Relaxed crystal structures

AgBi4Te7 (P-3m1), relaxed in r2SCAN+rVV10:
{"group": "P-3m1", "cell": {"a": 4.356, "c": 24.102}, "sites": [["Ag", "1a", 0, 0, 0], ["Bi", "2d", "1/3", "2/3", 0.1474], ["Bi", "2d", "1/3", "2/3", 0.4142], ["Te", "1b", 0, 0, 0.5], ["Te", "2c", 0, 0, 0.2206], ["Te", "2d", "1/3", "2/3", 0.658], ["Te", "2d", "1/3", "2/3", 0.935]]}

NaBi4Te7 (P-3m1), relaxed in r2SCAN+rVV10:
{"group": "P-3m1", "cell": {"a": 4.354, "c": 24.807}, "sites": [["Na", "1a", 0, 0, 0], ["Bi", "2d", "1/3", "2/3", 0.1577], ["Bi", "2d", "1/3", "2/3", 0.4162], ["Te", "1b", 0, 0, 0.5], ["Te", "2c", 0, 0, 0.23], ["Te", "2d", "1/3", "2/3", 0.6539], ["Te", "2d", "1/3", "2/3", 0.9204]]}

Bi10Te3 (R-3m), relaxed in r2SCAN+rVV10:
{"group": "R-3m", "cell": {"a": 4.483, "c": 79.406}, "sites": [["Bi", "6c", 0, 0, 0.0783], ["Bi", "6c", 0, 0, 0.1509], ["Bi", "6c", 0, 0, 0.2345], ["Bi", "6c", 0, 0, 0.3083], ["Bi", "6c", 0, 0, 0.4638], ["Te", "3a", 0, 0, 0], ["Te", "6c", 0, 0, 0.3795]]}

YBi4Te7 (P-3m1), relaxed in r2SCAN+rVV10:
{"group": "P-3m1", "cell": {"a": 4.437, "c": 24.534}, "sites": [["Y", "1a", 0, 0, 0], ["Bi", "2d", "1/3", "2/3", 0.167], ["Bi", "2d", "1/3", "2/3", 0.4183], ["Te", "1b", 0, 0, 0.5], ["Te", "2c", 0, 0, 0.2314], ["Te", "2d", "1/3", "2/3", 0.6507], ["Te", "2d", "1/3", "2/3", 0.9284]]}

Ag2Bi4Te7 (R-3m), relaxed in r2SCAN+rVV10:
{"group": "R-3m", "cell": {"a": 4.416, "c": 72.976}, "sites": [["Ag", "6c", 0, 0, 0.0788], ["Bi", "6c", 0, 0, 0.3056], ["Bi", "6c", 0, 0, 0.4569], ["Te", "3a", 0, 0, 0], ["Te", "6c", 0, 0, 0.3854], ["Te", "6c", 0, 0, 0.2381], ["Te", "6c", 0, 0, 0.1465]]}
